Relaxed structures from a DFT study of CH3Cl adsorbed on N/Ti-terminated TiN(100)

They can include metastable forms and reference structures, such as a clean host or a free molecule. Learned potentials proposed many of the starting structures, and made any amorphous part.

A slab (CClH3N48Ti48), relaxed in rev-vdW-DF2 with the first 48 atoms held:
101
Lattice="10.7848 0 0 -4.148 9.9552 0 0 0 25" pbc="T T F"
N 0.01 0 6
Ti 2.084 0.415 6
N 4.158 0.83 6
Ti 6.232 1.244 6
N 8.306 1.659 6
Ti -0.405 2.074 6
N 1.669 2.489 6
Ti 3.743 2.904 6
N 5.817 3.318 6
Ti 7.891 3.733 6
N -0.82 4.148 6
Ti 1.254 4.563 6
N 3.328 4.978 6
Ti 5.402 5.392 6
N 7.476 5.807 6
Ti -1.234 6.222 6
N 0.84 6.637 6
Ti 2.914 7.052 6
N 4.988 7.466 6
Ti 7.062 7.881 6
N -1.649 8.296 6
Ti 0.425 8.711 6
N 2.499 9.126 6
Ti 4.573 9.54 6
Ti 0.01 0 8.115
N 2.084 0.415 8.115
Ti 4.158 0.83 8.115
N 6.232 1.244 8.115
Ti 8.306 1.659 8.115
N -0.405 2.074 8.115
Ti 1.669 2.489 8.115
N 3.743 2.904 8.115
Ti 5.817 3.318 8.115
N 7.891 3.733 8.115
Ti -0.82 4.148 8.115
N 1.254 4.563 8.115
Ti 3.328 4.978 8.115
N 5.402 5.392 8.115
Ti 7.476 5.807 8.115
N -1.234 6.222 8.115
Ti 0.84 6.637 8.115
N 2.914 7.052 8.115
Ti 4.988 7.466 8.115
N 7.062 7.881 8.115
Ti -1.649 8.296 8.115
N 0.425 8.711 8.115
Ti 2.499 9.126 8.115
N 4.573 9.54 8.115
N 0.009 0.001 10.242
Ti 2.081 0.413 10.222
N 4.158 0.829 10.239
Ti 6.232 1.259 10.23
N 8.305 1.66 10.243
Ti -0.409 2.071 10.22
N 1.671 2.49 10.243
Ti 3.756 2.909 10.23
N 5.817 3.318 10.241
Ti 7.878 3.728 10.229
N -0.822 4.147 10.243
Ti 1.259 4.566 10.22
N 3.329 4.977 10.243
Ti 5.402 5.378 10.229
N 7.476 5.807 10.244
Ti -1.231 6.224 10.22
N 0.84 6.636 10.242
Ti 2.912 7.046 10.22
N 4.988 7.465 10.243
Ti 7.063 7.885 10.22
N -1.649 8.296 10.242
Ti 0.424 8.707 10.222
N 2.499 9.128 10.243
Ti 4.574 9.546 10.22
Ti 0.009 0 12.237
Ti 4.155 0.825 12.227
Ti 8.309 1.659 12.238
Ti 1.665 2.49 12.232
Ti -0.819 4.149 12.235
Ti 3.327 4.981 12.238
Ti 7.479 5.811 12.234
Ti 0.839 6.636 12.237
Ti 4.988 7.467 12.235
Ti -1.65 8.295 12.236
Ti 2.501 9.122 12.233
Ti 5.819 3.32 12.283
N 2.084 0.415 12.392
N 6.232 1.235 12.387
N -0.404 2.075 12.388
N 3.735 2.9 12.387
N 7.901 3.736 12.38
N 1.253 4.562 12.389
N 5.402 5.402 12.38
N -1.234 6.223 12.388
N 2.914 7.053 12.388
N 7.062 7.882 12.388
N 0.425 8.711 12.392
N 4.573 9.539 12.389
Cl 5.84 3.356 15.036
H 5.372 1.031 15.127
H 3.868 2.038 15.094
C 4.868 1.918 15.527
H 4.831 1.899 16.62

A slab (CClH3N48Ti48), relaxed in rev-vdW-DF2 with the first 48 atoms held:
101
Lattice="10.7848 0 0 -4.148 9.9552 0 0 0 25" pbc="T T F"
N 0.01 0 6
Ti 2.084 0.415 6
N 4.158 0.83 6
Ti 6.232 1.244 6
N 8.306 1.659 6
Ti -0.405 2.074 6
N 1.669 2.489 6
Ti 3.743 2.904 6
N 5.817 3.318 6
Ti 7.891 3.733 6
N -0.82 4.148 6
Ti 1.254 4.563 6
N 3.328 4.978 6
Ti 5.402 5.392 6
N 7.476 5.807 6
Ti -1.234 6.222 6
N 0.84 6.637 6
Ti 2.914 7.052 6
N 4.988 7.466 6
Ti 7.062 7.881 6
N -1.649 8.296 6
Ti 0.425 8.711 6
N 2.499 9.126 6
Ti 4.573 9.54 6
Ti 0.01 0 8.115
N 2.084 0.415 8.115
Ti 4.158 0.83 8.115
N 6.232 1.244 8.115
Ti 8.306 1.659 8.115
N -0.405 2.074 8.115
Ti 1.669 2.489 8.115
N 3.743 2.904 8.115
Ti 5.817 3.318 8.115
N 7.891 3.733 8.115
Ti -0.82 4.148 8.115
N 1.254 4.563 8.115
Ti 3.328 4.978 8.115
N 5.402 5.392 8.115
Ti 7.476 5.807 8.115
N -1.234 6.222 8.115
Ti 0.84 6.637 8.115
N 2.914 7.052 8.115
Ti 4.988 7.466 8.115
N 7.062 7.881 8.115
Ti -1.649 8.296 8.115
N 0.425 8.711 8.115
Ti 2.499 9.126 8.115
N 4.573 9.54 8.115
N 0.012 0.001 10.242
Ti 2.097 0.42 10.23
N 4.158 0.83 10.241
Ti 6.219 1.239 10.229
N 8.304 1.658 10.243
Ti -0.402 2.077 10.221
N 1.67 2.489 10.238
Ti 3.743 2.89 10.23
N 5.817 3.318 10.244
Ti 7.894 3.735 10.221
N -0.82 4.148 10.242
Ti 1.253 4.559 10.221
N 3.329 4.975 10.242
Ti 5.404 5.395 10.221
N 7.477 5.807 10.242
Ti -1.235 6.219 10.221
N 0.84 6.639 10.243
Ti 2.915 7.056 10.219
N 4.987 7.466 10.241
Ti 7.06 7.879 10.221
N -1.649 8.296 10.244
Ti 0.425 8.725 10.229
N 2.498 9.126 10.243
Ti 4.57 9.537 10.219
Ti 8.307 1.659 12.235
Ti 1.664 2.492 12.228
Ti 5.82 3.32 12.236
Ti -0.821 4.149 12.236
Ti 3.33 4.981 12.232
Ti 7.476 5.808 12.236
Ti 0.84 6.636 12.235
Ti 4.988 7.466 12.236
Ti -1.649 8.293 12.236
Ti 2.503 9.122 12.235
Ti -4.141 9.953 12.232
Ti 4.16 0.828 12.283
N 2.075 0.413 12.387
N 6.241 1.246 12.38
N -0.405 2.074 12.391
N 3.741 2.912 12.386
N 7.891 3.733 12.389
N 1.255 4.564 12.392
N 5.403 5.392 12.389
N -1.234 6.222 12.389
N 2.914 7.051 12.388
N 7.062 7.881 12.389
N 0.426 8.701 12.38
N 4.574 9.54 12.388
Cl 4.193 0.821 15.041
H 1.865 1.276 15.104
H 2.864 2.785 15.106
C 2.744 1.779 15.524
H 2.708 1.801 16.617

A slab (CClH3N48Ti48), relaxed in rev-vdW-DF2 with the first 48 atoms held:
101
Lattice="10.7848 0 0 -4.148 9.9552 0 0 0 25" pbc="T T F"
N 0.01 0 6
Ti 2.084 0.415 6
N 4.158 0.83 6
Ti 6.232 1.244 6
N 8.306 1.659 6
Ti -0.405 2.074 6
N 1.669 2.489 6
Ti 3.743 2.904 6
N 5.817 3.318 6
Ti 7.891 3.733 6
N -0.82 4.148 6
Ti 1.254 4.563 6
N 3.328 4.978 6
Ti 5.402 5.392 6
N 7.476 5.807 6
Ti -1.234 6.222 6
N 0.84 6.637 6
Ti 2.914 7.052 6
N 4.988 7.466 6
Ti 7.062 7.881 6
N -1.649 8.296 6
Ti 0.425 8.711 6
N 2.499 9.126 6
Ti 4.573 9.54 6
Ti 0.01 0 8.115
N 2.084 0.415 8.115
Ti 4.158 0.83 8.115
N 6.232 1.244 8.115
Ti 8.306 1.659 8.115
N -0.405 2.074 8.115
Ti 1.669 2.489 8.115
N 3.743 2.904 8.115
Ti 5.817 3.318 8.115
N 7.891 3.733 8.115
Ti -0.82 4.148 8.115
N 1.254 4.563 8.115
Ti 3.328 4.978 8.115
N 5.402 5.392 8.115
Ti 7.476 5.807 8.115
N -1.234 6.222 8.115
Ti 0.84 6.637 8.115
N 2.914 7.052 8.115
Ti 4.988 7.466 8.115
N 7.062 7.881 8.115
Ti -1.649 8.296 8.115
N 0.425 8.711 8.115
Ti 2.499 9.126 8.115
N 4.573 9.54 8.115
N 0.01 0 10.242
Ti 2.083 0.411 10.22
N 4.158 0.832 10.243
Ti 6.233 1.25 10.22
N 8.305 1.66 10.242
Ti -0.408 2.071 10.22
N 1.669 2.489 10.244
Ti 3.743 2.918 10.229
N 5.816 3.319 10.243
Ti 7.887 3.73 10.22
N -0.818 4.149 10.243
Ti 1.268 4.569 10.229
N 3.328 4.978 10.241
Ti 5.389 5.386 10.23
N 7.475 5.806 10.243
Ti -1.23 6.225 10.22
N 0.841 6.636 10.243
Ti 2.913 7.037 10.23
N 4.988 7.467 10.239
Ti 7.065 7.883 10.222
N -1.649 8.296 10.242
Ti 0.423 8.706 10.22
N 2.498 9.124 10.243
Ti 4.574 9.544 10.222
Ti 0.01 0.001 12.236
Ti 4.157 0.829 12.235
Ti 8.306 1.66 12.237
Ti 1.667 2.485 12.234
Ti 5.818 3.316 12.238
Ti -0.82 4.147 12.235
Ti 7.48 5.806 12.233
Ti 0.837 6.637 12.238
Ti 4.991 7.471 12.227
Ti -1.649 8.296 12.237
Ti 2.496 9.129 12.233
Ti 3.327 4.976 12.284
N 2.084 0.414 12.388
N 6.231 1.244 12.388
N -0.405 2.074 12.388
N 3.744 2.894 12.38
N 7.892 3.733 12.389
N 1.245 4.56 12.38
N 5.411 5.396 12.386
N -1.235 6.221 12.388
N 2.914 7.061 12.387
N 7.062 7.881 12.392
N 0.425 8.712 12.389
N 4.572 9.54 12.392
Cl 3.31 4.942 15.038
H 5.277 6.267 15.103
H 3.769 7.268 15.115
C 4.273 6.386 15.526
H 4.301 6.415 16.619

A slab (CClH3N48Ti48), relaxed in rev-vdW-DF2 with the first 48 atoms held:
101
Lattice="10.7848 0 0 -4.148 9.9552 0 0 0 25" pbc="T T F"
N 0.01 0 6
Ti 2.084 0.415 6
N 4.158 0.83 6
Ti 6.232 1.244 6
N 8.306 1.659 6
Ti -0.405 2.074 6
N 1.669 2.489 6
Ti 3.743 2.904 6
N 5.817 3.318 6
Ti 7.891 3.733 6
N -0.82 4.148 6
Ti 1.254 4.563 6
N 3.328 4.978 6
Ti 5.402 5.392 6
N 7.476 5.807 6
Ti -1.234 6.222 6
N 0.84 6.637 6
Ti 2.914 7.052 6
N 4.988 7.466 6
Ti 7.062 7.881 6
N -1.649 8.296 6
Ti 0.425 8.711 6
N 2.499 9.126 6
Ti 4.573 9.54 6
Ti 0.01 0 8.115
N 2.084 0.415 8.115
Ti 4.158 0.83 8.115
N 6.232 1.244 8.115
Ti 8.306 1.659 8.115
N -0.405 2.074 8.115
Ti 1.669 2.489 8.115
N 3.743 2.904 8.115
Ti 5.817 3.318 8.115
N 7.891 3.733 8.115
Ti -0.82 4.148 8.115
N 1.254 4.563 8.115
Ti 3.328 4.978 8.115
N 5.402 5.392 8.115
Ti 7.476 5.807 8.115
N -1.234 6.222 8.115
Ti 0.84 6.637 8.115
N 2.914 7.052 8.115
Ti 4.988 7.466 8.115
N 7.062 7.881 8.115
Ti -1.649 8.296 8.115
N 0.425 8.711 8.115
Ti 2.499 9.126 8.115
N 4.573 9.54 8.115
N 0.01 0 10.244
Ti 2.084 0.429 10.229
N 4.157 0.831 10.243
Ti 6.228 1.241 10.22
N 8.308 1.66 10.243
Ti -0.392 2.08 10.229
N 1.669 2.489 10.241
Ti 3.73 2.898 10.23
N 5.815 3.317 10.243
Ti 7.895 3.736 10.22
N -0.818 4.147 10.243
Ti 1.254 4.548 10.23
N 3.328 4.978 10.239
Ti 5.406 5.395 10.222
N 7.477 5.807 10.242
Ti -1.236 6.217 10.22
N 0.839 6.635 10.243
Ti 2.914 7.056 10.222
N 4.988 7.466 10.242
Ti 7.061 7.877 10.22
N -1.649 8.298 10.243
Ti 0.426 8.716 10.22
N 2.498 9.126 10.242
Ti 4.57 9.538 10.22
Ti 4.159 0.827 12.238
Ti 8.306 1.658 12.235
Ti 5.821 3.317 12.233
Ti -0.823 4.148 12.238
Ti 3.332 4.982 12.227
Ti 7.477 5.808 12.237
Ti 0.837 6.64 12.233
Ti 4.988 7.467 12.236
Ti -1.65 8.295 12.235
Ti 2.499 9.126 12.237
Ti -4.141 9.951 12.234
Ti 1.668 2.487 12.283
N 2.085 0.405 12.38
N 6.233 1.245 12.389
N -0.414 2.071 12.38
N 3.752 2.907 12.387
N 7.891 3.732 12.388
N 1.254 4.572 12.387
N 5.402 5.392 12.392
N -1.235 6.223 12.389
N 2.913 7.051 12.392
N 7.061 7.881 12.388
N 0.424 8.71 12.388
N 4.572 9.54 12.388
Cl 1.649 2.456 15.037
H 3.612 3.786 15.111
H 2.102 4.784 15.102
C 2.604 3.906 15.524
H 2.622 3.942 16.617
